Relaxed structures from a DFT study of the reaction O-H* + (O)2Ti(OiPr)2* → (O)3Ti(OiPr)* + iPrOH (later ligand exchange; following O-H* + Ti(OiPr)4 → O-Ti(OiPr)3* + iPrOH and then O-H* + O-Ti(OiPr)3* → (O)2Ti(OiPr)2* + iPrOH; the grafted Ti is bonded to two O of the surface) on hydroxylated anatase TiO2(001), with 4.7 terminal OH per nm²

They can include metastable forms and reference structures, such as a clean host or a free molecule. Learned potentials proposed many of the starting structures, and made any amorphous part.

A slab (C6H24O80Ti37), relaxed in r2SCAN+rVV10 with the first 63 atoms held:
147
Lattice="11.3252 0 0 0 11.3252 0 0 0 30" pbc="T T F"
H 8.209 0.358 6
H 1.219 0.565 6.51
H 5.074 3.08 6.616
O 7.602 0.597 6.709
H 11.316 2.146 6.725
O 0.296 0.587 6.818
O 3.492 0.589 6.821
H 3.692 1.567 6.768
H 7.426 2.144 6.76
O 11.254 3.138 6.788
O 4.137 3.077 6.883
O 7.269 3.125 6.881
O 0.017 5.879 7.621
O 3.733 5.895 7.627
O 7.56 5.909 7.598
O 11.28 9.149 7.622
O 3.805 9.166 7.598
O 7.571 9.197 7.658
Ti 11.31 4.165 8.206
Ti 3.755 10.856 8.22
Ti 7.536 10.867 8.233
Ti 3.772 4.221 8.28
Ti 7.527 4.213 8.252
Ti 11.322 10.812 8.269
Ti -0.001 7.499 8.414
Ti 3.772 7.538 8.405
Ti 7.549 7.511 8.417
O 9.453 11.131 8.65
O 5.666 11.151 8.643
O 1.91 3.917 8.657
O 9.411 4.004 8.693
O 5.644 4.198 8.778
O 5.663 7.532 8.775
O 9.434 7.519 8.785
O 1.884 7.566 8.78
O 1.871 10.9 8.752
O 3.765 3.738 10.233
O 7.541 3.722 10.218
O 11.323 3.737 10.187
O 7.551 11.246 10.197
O 11.315 11.25 10.237
O 3.781 11.277 10.204
O 3.774 7.502 10.328
O 7.546 7.479 10.333
O 11.324 7.494 10.337
Ti 1.874 3.714 10.639
Ti 9.431 3.734 10.633
Ti 5.655 11.305 10.639
Ti 9.438 11.298 10.65
Ti 5.659 3.75 10.664
Ti 1.887 7.501 10.727
Ti 5.658 7.518 10.728
Ti 9.437 7.51 10.728
Ti 1.89 11.271 10.658
O 1.876 1.839 11.058
O 5.665 1.846 11.06
O 9.434 1.844 11.06
O 1.883 5.615 11.093
O 5.657 5.632 11.125
O 9.435 5.617 11.103
O 1.894 9.389 11.119
O 5.66 9.404 11.093
O 9.427 9.398 11.096
O 5.655 11.285 12.602
O 9.433 11.3 12.638
O 1.872 3.72 12.672
O 5.662 3.725 12.696
O 9.44 3.727 12.68
O 1.891 7.504 12.69
O 5.657 7.519 12.695
O 9.422 7.514 12.68
O 1.895 11.294 12.651
Ti 1.891 9.409 13.035
Ti 5.659 9.41 13.029
Ti 9.426 9.418 13.024
Ti 5.66 1.83 13.076
Ti 1.884 1.851 13.11
Ti 9.445 1.869 13.099
Ti 1.875 5.596 13.113
Ti 5.659 5.595 13.129
Ti 9.432 5.607 13.116
O 3.776 9.419 13.433
O 7.541 9.415 13.426
O 11.321 9.411 13.406
O 3.775 1.845 13.53
O 7.561 1.823 13.512
O 11.32 5.626 13.531
O 11.322 1.816 13.551
O 3.765 5.619 13.555
O 7.538 5.612 13.569
O 5.679 1.386 14.96
O 9.443 5.928 15.044
O 1.883 9.438 14.979
O 5.658 9.444 14.988
O 9.433 9.411 14.968
O 1.9 1.66 15.079
O 9.421 1.715 15.103
O 5.638 5.833 15.099
O 1.872 5.859 15.074
Ti 7.546 9.399 15.349
Ti 11.319 9.435 15.318
Ti 3.772 9.415 15.352
Ti 0.007 1.435 15.542
Ti 3.8 1.384 15.496
Ti 7.55 1.378 15.468
Ti 3.765 6.069 15.52
Ti 7.551 6.07 15.547
Ti 11.308 6.128 15.516
O 0.013 7.815 16.119
O 3.75 7.758 16.117
O 7.533 7.779 16.149
O 7.604 11.045 16.144
O 11.305 11.073 16.117
O 3.74 11.037 16.173
O 4.131 2.463 16.877
O 7.147 2.505 16.874
H 4.015 3.462 16.899
H 7.499 4.04 16.981
O 3.703 4.968 16.976
O 7.626 5.029 16.966
O 11.252 5.196 17.031
O 0.05 2.385 17.051
H 6.192 2.491 17.085
H 2.966 4.848 17.622
Ti 0.215 3.814 18.149
H 2.5 1.418 18.833
H 8.984 1.517 18.824
O 1.931 3.999 18.754
H 8.347 3.892 19.233
H 3.751 3.46 19.471
O 10.359 3.678 19.461
C 2.351 1.871 19.813
C 8.819 1.882 19.838
C 2.702 3.347 19.773
C 9.039 3.381 19.911
H 7.794 1.638 20.124
H 1.308 1.737 20.118
H 2.983 1.348 20.533
H 9.502 1.366 20.517
H 2.715 5.108 21.021
C 2.469 4.049 21.097
C 8.878 3.936 21.313
H 9.071 5.009 21.324
H 1.42 3.955 21.39
H 7.861 3.763 21.671
H 3.088 3.602 21.877
H 9.574 3.446 21.997

A slab (C6H24O80Ti37), relaxed in r2SCAN+rVV10 with the first 63 atoms held:
147
Lattice="11.3252 0 0 0 11.3252 0 0 0 30" pbc="T T F"
H 8.209 0.358 6
H 1.219 0.565 6.51
H 5.074 3.08 6.616
O 7.602 0.597 6.709
H 11.316 2.146 6.725
O 0.296 0.587 6.818
O 3.492 0.589 6.821
H 3.692 1.567 6.768
H 7.426 2.144 6.76
O 11.254 3.138 6.788
O 4.137 3.077 6.883
O 7.269 3.125 6.881
O 0.017 5.879 7.621
O 3.733 5.895 7.627
O 7.56 5.909 7.598
O 11.28 9.149 7.622
O 3.805 9.166 7.598
O 7.571 9.197 7.658
Ti 11.31 4.165 8.206
Ti 3.755 10.856 8.22
Ti 7.536 10.867 8.233
Ti 3.772 4.221 8.28
Ti 7.527 4.213 8.252
Ti 11.322 10.812 8.269
Ti -0.001 7.499 8.414
Ti 3.772 7.538 8.405
Ti 7.549 7.511 8.417
O 9.453 11.131 8.65
O 5.666 11.151 8.643
O 1.91 3.917 8.657
O 9.411 4.004 8.693
O 5.644 4.198 8.778
O 5.663 7.532 8.775
O 9.434 7.519 8.785
O 1.884 7.566 8.78
O 1.871 10.9 8.752
O 3.765 3.738 10.233
O 7.541 3.722 10.218
O 11.323 3.737 10.187
O 7.551 11.246 10.197
O 11.315 11.25 10.237
O 3.781 11.277 10.204
O 3.774 7.502 10.328
O 7.546 7.479 10.333
O 11.324 7.494 10.337
Ti 1.874 3.714 10.639
Ti 9.431 3.734 10.633
Ti 5.655 11.305 10.639
Ti 9.438 11.298 10.65
Ti 5.659 3.75 10.664
Ti 1.887 7.501 10.727
Ti 5.658 7.518 10.728
Ti 9.437 7.51 10.728
Ti 1.89 11.271 10.658
O 1.876 1.839 11.058
O 5.665 1.846 11.06
O 9.434 1.844 11.06
O 1.883 5.615 11.093
O 5.657 5.632 11.125
O 9.435 5.617 11.103
O 1.894 9.389 11.119
O 5.66 9.404 11.093
O 9.427 9.398 11.096
O 5.656 11.285 12.601
O 9.432 11.3 12.638
O 1.872 3.72 12.672
O 5.662 3.725 12.697
O 9.441 3.727 12.679
O 1.89 7.504 12.69
O 5.657 7.519 12.695
O 9.423 7.514 12.68
O 1.897 11.294 12.65
Ti 1.89 9.409 13.035
Ti 5.66 9.41 13.029
Ti 9.427 9.419 13.025
Ti 5.663 1.83 13.075
Ti 1.887 1.852 13.108
Ti 9.447 1.871 13.099
Ti 1.873 5.596 13.114
Ti 5.659 5.595 13.131
Ti 9.432 5.609 13.117
O 3.776 9.418 13.434
O 7.541 9.414 13.427
O 11.321 9.412 13.406
O 3.777 1.845 13.529
O 7.562 1.824 13.513
O 11.322 1.813 13.548
O 11.319 5.623 13.533
O 3.763 5.62 13.556
O 7.538 5.611 13.57
O 5.679 1.383 14.958
O 9.442 5.93 15.045
O 1.883 9.438 14.98
O 5.659 9.446 14.989
O 9.434 9.412 14.968
O 1.902 1.66 15.076
O 9.422 1.718 15.104
O 5.638 5.833 15.099
O 1.87 5.859 15.076
Ti 11.319 9.435 15.32
Ti 3.772 9.417 15.352
Ti 7.546 9.401 15.351
Ti 0.009 1.435 15.538
Ti 3.802 1.385 15.493
Ti 7.551 1.379 15.468
Ti 3.764 6.071 15.521
Ti 7.551 6.071 15.549
Ti 11.307 6.128 15.521
O 0.013 7.816 16.121
O 3.75 7.76 16.117
O 7.533 7.781 16.149
O 7.607 11.047 16.146
O 11.303 11.074 16.116
O 3.74 11.039 16.171
O 4.136 2.466 16.873
O 7.14 2.509 16.87
H 4.018 3.465 16.897
O 0.064 2.387 17.046
H 7.498 4.043 16.983
O 3.703 4.969 16.976
O 7.627 5.033 16.968
O 11.243 5.198 17.035
H 6.183 2.498 17.072
H 2.964 4.845 17.618
Ti 0.22 3.81 18.148
H 9.132 1.448 18.649
O 1.934 4.002 18.751
H 2.586 1.441 18.861
H 8.339 3.739 19.25
H 3.766 3.53 19.487
O 10.363 3.639 19.456
C 8.939 1.72 19.687
C 2.418 1.899 19.836
C 2.719 3.385 19.783
H 7.929 1.391 19.94
C 9.067 3.219 19.883
H 1.379 1.733 20.137
H 9.65 1.193 20.327
H 3.065 1.406 20.564
H 2.667 5.157 21.014
C 2.453 4.091 21.098
C 8.881 3.645 21.327
H 1.405 3.967 21.382
H 8.997 4.724 21.427
H 7.884 3.368 21.674
H 3.078 3.672 21.888
H 9.619 3.152 21.963

A slab (C3H16O79Ti37), relaxed in r2SCAN+rVV10 with the first 63 atoms held:
135
Lattice="11.3252 0 0 0 11.3252 0 0 0 30" pbc="T T F"
H 8.209 0.358 6
H 1.219 0.565 6.51
H 5.074 3.08 6.616
O 7.602 0.597 6.709
H 11.316 2.146 6.725
O 0.296 0.587 6.818
O 3.492 0.589 6.821
H 3.692 1.567 6.768
H 7.426 2.144 6.76
O 11.254 3.138 6.788
O 4.137 3.077 6.883
O 7.269 3.125 6.881
O 0.017 5.879 7.621
O 3.733 5.895 7.627
O 7.56 5.909 7.598
O 11.28 9.149 7.622
O 3.805 9.166 7.598
O 7.571 9.197 7.658
Ti 11.31 4.165 8.206
Ti 3.755 10.856 8.22
Ti 7.536 10.867 8.233
Ti 3.772 4.221 8.28
Ti 7.527 4.213 8.252
Ti 11.322 10.812 8.269
Ti -0.001 7.499 8.414
Ti 3.772 7.538 8.405
Ti 7.549 7.511 8.417
O 9.453 11.131 8.65
O 5.666 11.151 8.643
O 1.91 3.917 8.657
O 9.411 4.004 8.693
O 5.644 4.198 8.778
O 5.663 7.532 8.775
O 9.434 7.519 8.785
O 1.884 7.566 8.78
O 1.871 10.9 8.752
O 3.765 3.738 10.233
O 7.541 3.722 10.218
O 11.323 3.737 10.187
O 7.551 11.246 10.197
O 11.315 11.25 10.237
O 3.781 11.277 10.204
O 3.774 7.502 10.328
O 7.546 7.479 10.333
O 11.324 7.494 10.337
Ti 1.874 3.714 10.639
Ti 9.431 3.734 10.633
Ti 5.655 11.305 10.639
Ti 9.438 11.298 10.65
Ti 5.659 3.75 10.664
Ti 1.887 7.501 10.727
Ti 5.658 7.518 10.728
Ti 9.437 7.51 10.728
Ti 1.89 11.271 10.658
O 1.876 1.839 11.058
O 5.665 1.846 11.06
O 9.434 1.844 11.06
O 1.883 5.615 11.093
O 5.657 5.632 11.125
O 9.435 5.617 11.103
O 1.894 9.389 11.119
O 5.66 9.404 11.093
O 9.427 9.398 11.096
O 1.883 11.273 12.618
O 5.658 11.298 12.632
O 9.444 11.303 12.636
O 1.885 3.719 12.68
O 5.685 3.73 12.688
O 9.401 3.725 12.684
O 1.879 7.512 12.663
O 5.644 7.513 12.699
O 9.447 7.511 12.694
Ti 1.88 9.403 13.041
Ti 5.655 9.418 13.03
Ti 9.443 9.417 13.03
Ti 1.882 1.832 13.056
Ti 5.671 1.856 13.098
Ti 9.435 1.86 13.121
Ti 1.873 5.609 13.092
Ti 5.644 5.601 13.135
Ti 9.441 5.595 13.127
O 0.001 9.42 13.442
O 3.766 9.394 13.436
O 7.548 9.423 13.41
O 3.783 1.817 13.489
O 0.004 1.852 13.523
O 11.309 5.588 13.537
O 7.544 1.811 13.568
O 3.773 5.583 13.568
O 7.535 5.661 13.572
O 1.918 1.37 14.936
O 1.864 6.118 14.95
O 1.886 9.418 15.007
O 5.665 9.41 14.969
O 9.428 9.471 14.972
O 5.615 1.679 15.084
O 9.459 1.679 15.087
O 9.438 5.839 15.104
O 5.652 5.759 15.155
Ti 7.549 9.442 15.326
Ti 3.758 1.338 15.434
Ti 3.773 9.369 15.358
Ti 11.32 9.456 15.373
Ti 0.035 1.429 15.497
Ti 7.551 1.448 15.55
Ti 0.005 6.147 15.521
Ti 3.724 6.056 15.546
Ti 7.528 6.083 15.52
O 7.561 7.768 16.086
O 3.832 11.028 16.136
O 7.527 11.068 16.135
O 3.821 7.76 16.172
O 11.248 7.835 16.17
O 11.299 11.082 16.187
O 0.531 2.57 16.755
O 3.352 2.503 16.875
O 3.23 4.992 16.862
O 0.385 5.142 16.924
O 7.492 2.481 16.972
H 7.514 3.476 17.052
O 7.647 5.048 17.061
H 4.118 3.01 17.183
Ti 1.714 3.898 17.341
H 8.428 5.207 17.606
H 10.347 3.233 18.965
O 1.684 3.767 19.093
H 0.648 1.284 19.167
H 10.68 4.744 19.841
C 10.736 3.656 19.894
C 1.003 1.7 20.112
C 0.845 3.208 20.112
H 2.049 1.422 20.247
H 10.11 3.313 20.719
H 0.419 1.264 20.925
H 1.223 3.625 21.052

A slab (C3H16O79Ti37), relaxed in r2SCAN+rVV10 with the first 63 atoms held:
135
Lattice="11.3252 0 0 0 11.3252 0 0 0 30" pbc="T T F"
H 8.209 0.358 6
H 1.219 0.565 6.51
H 5.074 3.08 6.616
O 7.602 0.597 6.709
H 11.316 2.146 6.725
O 0.296 0.587 6.818
O 3.492 0.589 6.821
H 3.692 1.567 6.768
H 7.426 2.144 6.76
O 11.254 3.138 6.788
O 4.137 3.077 6.883
O 7.269 3.125 6.881
O 0.017 5.879 7.621
O 3.733 5.895 7.627
O 7.56 5.909 7.598
O 11.28 9.149 7.622
O 3.805 9.166 7.598
O 7.571 9.197 7.658
Ti 11.31 4.165 8.206
Ti 3.755 10.856 8.22
Ti 7.536 10.867 8.233
Ti 3.772 4.221 8.28
Ti 7.527 4.213 8.252
Ti 11.322 10.812 8.269
Ti -0.001 7.499 8.414
Ti 3.772 7.538 8.405
Ti 7.549 7.511 8.417
O 9.453 11.131 8.65
O 5.666 11.151 8.643
O 1.91 3.917 8.657
O 9.411 4.004 8.693
O 5.644 4.198 8.778
O 5.663 7.532 8.775
O 9.434 7.519 8.785
O 1.884 7.566 8.78
O 1.871 10.9 8.752
O 3.765 3.738 10.233
O 7.541 3.722 10.218
O 11.323 3.737 10.187
O 7.551 11.246 10.197
O 11.315 11.25 10.237
O 3.781 11.277 10.204
O 3.774 7.502 10.328
O 7.546 7.479 10.333
O 11.324 7.494 10.337
Ti 1.874 3.714 10.639
Ti 9.431 3.734 10.633
Ti 5.655 11.305 10.639
Ti 9.438 11.298 10.65
Ti 5.659 3.75 10.664
Ti 1.887 7.501 10.727
Ti 5.658 7.518 10.728
Ti 9.437 7.51 10.728
Ti 1.89 11.271 10.658
O 1.876 1.839 11.058
O 5.665 1.846 11.06
O 9.434 1.844 11.06
O 1.883 5.615 11.093
O 5.657 5.632 11.125
O 9.435 5.617 11.103
O 1.894 9.389 11.119
O 5.66 9.404 11.093
O 9.427 9.398 11.096
O 1.882 11.273 12.619
O 5.659 11.298 12.633
O 9.444 11.303 12.636
O 1.888 3.719 12.68
O 5.684 3.729 12.689
O 9.398 3.725 12.683
O 1.88 7.512 12.662
O 5.644 7.513 12.7
O 9.444 7.511 12.694
Ti 1.88 9.403 13.042
Ti 5.654 9.418 13.03
Ti 9.442 9.417 13.031
Ti 1.883 1.833 13.057
Ti 5.674 1.856 13.098
Ti 9.439 1.86 13.122
Ti 1.872 5.608 13.092
Ti 5.642 5.601 13.134
Ti 9.437 5.593 13.127
O 0.001 9.416 13.441
O 3.767 9.397 13.437
O 7.548 9.427 13.411
O 3.784 1.813 13.486
O 0.004 1.853 13.526
O 11.307 5.586 13.537
O 7.546 1.809 13.567
O 3.771 5.58 13.567
O 7.533 5.657 13.572
O 1.918 1.379 14.939
O 1.864 6.122 14.948
O 1.886 9.418 15.007
O 5.666 9.415 14.97
O 9.427 9.47 14.972
O 5.617 1.684 15.082
O 9.461 1.685 15.09
O 9.434 5.837 15.105
O 5.649 5.764 15.151
Ti 7.549 9.445 15.326
Ti 3.761 1.341 15.432
Ti 3.774 9.373 15.358
Ti 11.32 9.452 15.371
Ti 0.036 1.43 15.505
Ti 7.553 1.452 15.549
Ti 0.003 6.145 15.518
Ti 3.722 6.06 15.545
Ti 7.526 6.086 15.52
O 7.561 7.769 16.086
O 3.832 11.032 16.134
O 7.529 11.071 16.133
O 3.821 7.764 16.172
O 11.247 7.832 16.169
O 11.298 11.08 16.181
O 0.538 2.556 16.777
O 3.362 2.512 16.869
O 3.231 4.997 16.863
O 0.387 5.133 16.914
O 7.494 2.486 16.971
H 7.514 3.48 17.054
O 7.62 5.054 17.065
H 4.127 3.027 17.166
Ti 1.718 3.894 17.339
H 8.355 5.252 17.657
H 10.349 3.428 18.92
O 1.68 3.763 19.093
H 0.847 2.078 19.883
C 10.736 3.678 19.909
H 10.719 4.762 20.037
C 0.827 3.158 20.075
H 10.084 3.226 20.659
C 1.413 3.453 21.441
H 2.44 3.094 21.503
H 1.405 4.528 21.629
H 0.824 2.958 22.214

A slab (C3H16O79Ti37), relaxed in r2SCAN+rVV10 with the first 63 atoms held:
135
Lattice="11.3252 0 0 0 11.3252 0 0 0 30" pbc="T T F"
H 8.209 0.358 6
H 1.219 0.565 6.51
H 5.074 3.08 6.616
O 7.602 0.597 6.709
H 11.316 2.146 6.725
O 0.296 0.587 6.818
O 3.492 0.589 6.821
H 3.692 1.567 6.768
H 7.426 2.144 6.76
O 11.254 3.138 6.788
O 4.137 3.077 6.883
O 7.269 3.125 6.881
O 0.017 5.879 7.621
O 3.733 5.895 7.627
O 7.56 5.909 7.598
O 11.28 9.149 7.622
O 3.805 9.166 7.598
O 7.571 9.197 7.658
Ti 11.31 4.165 8.206
Ti 3.755 10.856 8.22
Ti 7.536 10.867 8.233
Ti 3.772 4.221 8.28
Ti 7.527 4.213 8.252
Ti 11.322 10.812 8.269
Ti -0.001 7.499 8.414
Ti 3.772 7.538 8.405
Ti 7.549 7.511 8.417
O 9.453 11.131 8.65
O 5.666 11.151 8.643
O 1.91 3.917 8.657
O 9.411 4.004 8.693
O 5.644 4.198 8.778
O 5.663 7.532 8.775
O 9.434 7.519 8.785
O 1.884 7.566 8.78
O 1.871 10.9 8.752
O 3.765 3.738 10.233
O 7.541 3.722 10.218
O 11.323 3.737 10.187
O 7.551 11.246 10.197
O 11.315 11.25 10.237
O 3.781 11.277 10.204
O 3.774 7.502 10.328
O 7.546 7.479 10.333
O 11.324 7.494 10.337
Ti 1.874 3.714 10.639
Ti 9.431 3.734 10.633
Ti 5.655 11.305 10.639
Ti 9.438 11.298 10.65
Ti 5.659 3.75 10.664
Ti 1.887 7.501 10.727
Ti 5.658 7.518 10.728
Ti 9.437 7.51 10.728
Ti 1.89 11.271 10.658
O 1.876 1.839 11.058
O 5.665 1.846 11.06
O 9.434 1.844 11.06
O 1.883 5.615 11.093
O 5.657 5.632 11.125
O 9.435 5.617 11.103
O 1.894 9.389 11.119
O 5.66 9.404 11.093
O 9.427 9.398 11.096
O 1.886 11.272 12.615
O 5.657 11.297 12.632
O 9.44 11.303 12.635
O 1.888 3.719 12.68
O 5.684 3.731 12.689
O 9.398 3.726 12.683
O 1.875 7.511 12.665
O 5.645 7.513 12.7
O 9.449 7.512 12.695
Ti 1.88 9.403 13.042
Ti 5.654 9.417 13.03
Ti 9.442 9.418 13.031
Ti 1.884 1.831 13.054
Ti 5.672 1.855 13.096
Ti 9.433 1.861 13.119
Ti 1.87 5.607 13.094
Ti 5.644 5.602 13.136
Ti 9.444 5.595 13.13
O 0.001 9.427 13.442
O 3.766 9.397 13.437
O 7.548 9.425 13.411
O 3.783 1.817 13.483
O 0.003 1.852 13.52
O 11.308 5.585 13.542
O 7.543 1.81 13.564
O 3.773 5.586 13.567
O 7.537 5.66 13.574
O 1.918 1.353 14.929
O 1.862 6.109 14.955
O 1.886 9.424 15.008
O 5.665 9.416 14.97
O 9.428 9.476 14.972
O 5.614 1.674 15.077
O 9.457 1.683 15.086
O 9.44 5.837 15.11
O 5.652 5.762 15.154
Ti 7.549 9.444 15.327
Ti 3.757 1.335 15.427
Ti 3.773 9.373 15.359
Ti 11.32 9.464 15.373
Ti 0.034 1.436 15.488
Ti 7.549 1.449 15.547
Ti 0.007 6.149 15.537
Ti 3.726 6.06 15.545
Ti 7.53 6.084 15.52
O 7.561 7.77 16.086
O 3.832 11.03 16.143
O 7.527 11.069 16.135
O 3.819 7.764 16.171
O 11.249 7.841 16.166
O 11.298 11.091 16.188
O 0.545 2.599 16.721
O 3.354 2.515 16.854
O 3.239 4.997 16.862
O 7.476 2.482 16.969
H 7.503 3.476 17.049
O 0.395 5.176 16.962
H 4.115 3.04 17.144
O 7.641 5.047 17.06
Ti 1.717 3.909 17.347
H 8.424 5.2 17.604
H 0.563 1.275 19.107
O 1.779 3.708 19.086
H 3.07 1.394 19.502
H 10.834 2.526 19.782
C 0.402 1.929 19.966
C 1.61 2.817 20.191
C 2.894 2.028 20.373
H 3.745 2.698 20.498
H 0.231 1.309 20.848
H 1.443 3.462 21.062
H 2.819 1.391 21.256

A slab (C3H16O79Ti37), relaxed in r2SCAN+rVV10 with the first 63 atoms held:
135
Lattice="11.3252 0 0 0 11.3252 0 0 0 30" pbc="T T F"
H 8.209 0.358 6
H 1.219 0.565 6.51
H 5.074 3.08 6.616
O 7.602 0.597 6.709
H 11.316 2.146 6.725
O 0.296 0.587 6.818
O 3.492 0.589 6.821
H 3.692 1.567 6.768
H 7.426 2.144 6.76
O 11.254 3.138 6.788
O 4.137 3.077 6.883
O 7.269 3.125 6.881
O 0.017 5.879 7.621
O 3.733 5.895 7.627
O 7.56 5.909 7.598
O 11.28 9.149 7.622
O 3.805 9.166 7.598
O 7.571 9.197 7.658
Ti 11.31 4.165 8.206
Ti 3.755 10.856 8.22
Ti 7.536 10.867 8.233
Ti 3.772 4.221 8.28
Ti 7.527 4.213 8.252
Ti 11.322 10.812 8.269
Ti -0.001 7.499 8.414
Ti 3.772 7.538 8.405
Ti 7.549 7.511 8.417
O 9.453 11.131 8.65
O 5.666 11.151 8.643
O 1.91 3.917 8.657
O 9.411 4.004 8.693
O 5.644 4.198 8.778
O 5.663 7.532 8.775
O 9.434 7.519 8.785
O 1.884 7.566 8.78
O 1.871 10.9 8.752
O 3.765 3.738 10.233
O 7.541 3.722 10.218
O 11.323 3.737 10.187
O 7.551 11.246 10.197
O 11.315 11.25 10.237
O 3.781 11.277 10.204
O 3.774 7.502 10.328
O 7.546 7.479 10.333
O 11.324 7.494 10.337
Ti 1.874 3.714 10.639
Ti 9.431 3.734 10.633
Ti 5.655 11.305 10.639
Ti 9.438 11.298 10.65
Ti 5.659 3.75 10.664
Ti 1.887 7.501 10.727
Ti 5.658 7.518 10.728
Ti 9.437 7.51 10.728
Ti 1.89 11.271 10.658
O 1.876 1.839 11.058
O 5.665 1.846 11.06
O 9.434 1.844 11.06
O 1.883 5.615 11.093
O 5.657 5.632 11.125
O 9.435 5.617 11.103
O 1.894 9.389 11.119
O 5.66 9.404 11.093
O 9.427 9.398 11.096
O 5.652 11.298 12.633
O 9.435 11.279 12.602
O 1.91 3.721 12.673
O 5.636 3.73 12.689
O 9.42 3.723 12.691
O 1.871 7.501 12.698
O 5.668 7.513 12.7
O 9.438 7.522 12.66
O 1.876 11.297 12.653
Ti 1.871 9.411 13.042
Ti 5.659 9.418 13.03
Ti 9.435 9.41 13.031
Ti 9.431 1.841 13.056
Ti 1.878 1.851 13.121
Ti 5.643 1.856 13.097
Ti 1.877 5.592 13.125
Ti 5.671 5.601 13.136
Ti 9.443 5.61 13.095
O 3.767 9.421 13.417
O 7.549 9.402 13.431
O 11.314 9.42 13.443
O 7.532 1.809 13.487
O 11.311 1.854 13.523
O 0.005 5.586 13.538
O 3.772 1.815 13.566
O 7.542 5.589 13.567
O 3.78 5.651 13.573
O 9.397 1.369 14.934
O 9.451 6.131 14.949
O 5.651 9.413 14.97
O 9.428 9.423 14.997
O 1.887 9.461 14.984
O 1.856 1.678 15.086
O 5.7 1.679 15.082
O 1.878 5.837 15.103
O 5.665 5.762 15.152
Ti 3.768 9.441 15.331
Ti 7.557 1.337 15.432
Ti 7.543 9.372 15.354
Ti 11.318 9.454 15.375
Ti 11.279 1.429 15.498
Ti 3.764 1.45 15.547
Ti 3.786 6.081 15.522
Ti 7.592 6.061 15.544
Ti 11.309 6.147 15.52
O 3.758 7.764 16.089
O 7.484 11.028 16.136
O 3.788 11.069 16.134
O 0.061 7.834 16.173
O 7.495 7.765 16.17
O 0.015 11.081 16.188
O 10.783 2.567 16.758
O 7.96 2.504 16.871
O 8.085 4.991 16.857
O 10.924 5.14 16.92
O 3.822 2.484 16.968
H 3.799 3.478 17.054
O 3.682 5.051 17.067
H 7.194 3.015 17.172
Ti 9.598 3.895 17.34
H 2.928 5.233 17.641
H 0.97 3.281 18.987
O 9.625 3.771 19.093
H 10.707 1.307 19.19
C 0.568 3.702 19.912
H 0.607 4.791 19.852
C 10.333 1.722 20.129
C 10.465 3.232 20.121
H 9.291 1.427 20.252
H 1.194 3.374 20.743
H 10.914 1.3 20.951
H 10.073 3.648 21.057
